Relaxed structures: Fm-3m Mg2Si(110) on P6222 CrSi2(10-10)

1 cell of Mg2Si(110) on 1 of CrSi2(10-10), with [1-10] along [1-210]; the film is strained by −0.2% and −2.5% in the plane and +0.8% along its normal. The learned potential PET-MAD placed the film on the substrate, for up to three pairs of terminations. DFT then relaxed up to 6 Å on each side of the interface, with the rest of the substrate held and the rest of the film rigid, and the same atoms of each slab alone.

The interface (18 Cr, 20 Mg and 46 Si atoms), relaxed in r2SCAN+rVV10:
84
Lattice="4.3608 0 0 0 6.3101 0 0 0 57.6" pbc="T T F"
Cr 1.11 0.028 6.51
Si 2.146 2.088 6.918
Si 0.892 4.188 7.417
Si 3.314 0.008 7.457
Cr 4.338 2.137 8.272
Si 1.125 6.266 8.815
Si 3.241 4.228 8.89
Si 2.171 2.101 9.43
Cr 3.277 6.309 10.146
Cr 1.088 4.21 10.164
Si 4.356 2.105 10.741
Si 1.084 0.006 11.364
Si 3.279 4.206 11.386
Cr 2.18 2.103 12.014
Si 3.274 0 12.642
Si 1.087 4.207 12.642
Si 0 2.103 13.269
Cr 1.09 0 13.903
Cr 3.271 4.207 13.903
Si 2.18 2.103 14.536
Si 3.267 0 15.163
Si 1.093 4.207 15.163
Cr 0 2.103 15.791
Si 1.093 0 16.418
Si 3.267 4.207 16.418
Si 2.18 2.103 17.046
Cr 3.271 0 17.679
Cr 1.09 4.207 17.679
Si 0 2.103 18.312
Si 1.087 0 18.94
Si 3.274 4.207 18.94
Cr 2.18 2.103 19.567
Si 3.274 0 20.195
Si 1.087 4.207 20.195
Si 0 2.103 20.823
Cr 1.09 0 21.456
Cr 3.271 4.207 21.456
Si 2.18 2.103 22.089
Si 3.267 0 22.716
Si 1.093 4.207 22.716
Cr 0.001 2.108 23.335
Si 1.094 0.01 23.967
Si 3.27 4.201 23.967
Si 2.184 2.105 24.61
Cr 3.279 0.006 25.21
Cr 1.089 4.204 25.226
Si 0.006 2.107 25.94
Si 3.264 4.21 26.485
Si 1.084 6.297 26.467
Cr 2.184 2.084 27.093
Si 3.269 6.304 27.737
Si 1.078 4.124 27.834
Si 4.218 2.141 28.53
Cr 3.234 4.287 28.9
Mg 1.045 6.264 29.658
Mg 1.032 3.275 30.736
Si 3.19 5.111 30.992
Mg 3.216 0.537 33.03
Si 1.035 2.118 33.137
Mg 3.216 3.645 33.252
Mg 1.039 0.592 35.363
Mg 1.041 3.731 35.404
Si 3.221 5.319 35.395
Mg 3.223 0.565 37.642
Si 1.042 2.152 37.642
Mg 3.222 3.739 37.642
Mg 1.042 0.584 39.895
Mg 1.042 3.72 39.894
Si 3.223 5.307 39.894
Mg 3.223 0.565 42.146
Si 1.042 2.152 42.146
Mg 3.222 3.739 42.147
Mg 1.042 0.584 44.399
Mg 1.042 3.72 44.398
Si 3.223 5.307 44.398
Mg 3.223 0.565 46.65
Si 1.042 2.152 46.651
Mg 3.222 3.739 46.651
Mg 1.043 0.611 48.916
Mg 1.044 3.694 48.914
Si 3.224 5.308 48.938
Mg 3.222 0.684 51.063
Mg 3.222 3.613 51.058
Si 1.04 2.151 51.172

The strained slab of Fm-3m Mg2Si(110) alone (20 Mg and 10 Si atoms), relaxed in r2SCAN+rVV10:
30
Lattice="4.3608 0 0 0 6.3101 0 0 0 33.6" pbc="T T F"
Si 3.237 5.365 6.662
Mg 1.057 0.513 6.774
Mg 1.057 3.896 6.766
Mg 3.238 0.592 8.92
Si 1.058 2.208 8.888
Mg 3.238 3.825 8.916
Mg 1.056 0.631 11.167
Mg 1.056 3.784 11.165
Si 3.237 5.363 11.198
Mg 3.236 0.621 13.408
Si 1.055 2.208 13.409
Mg 3.235 3.795 13.409
Mg 1.055 0.64 15.661
Mg 1.056 3.776 15.66
Si 3.236 5.364 15.661
Mg 3.236 0.621 17.913
Si 1.055 2.208 17.913
Mg 3.235 3.795 17.913
Mg 1.055 0.64 20.165
Mg 1.056 3.776 20.165
Si 3.236 5.364 20.165
Mg 3.236 0.621 22.417
Si 1.055 2.208 22.417
Mg 3.235 3.795 22.418
Mg 1.056 0.667 24.682
Mg 1.057 3.75 24.681
Si 3.237 5.364 24.704
Mg 3.235 0.74 26.829
Mg 3.235 3.67 26.825
Si 1.053 2.208 26.938
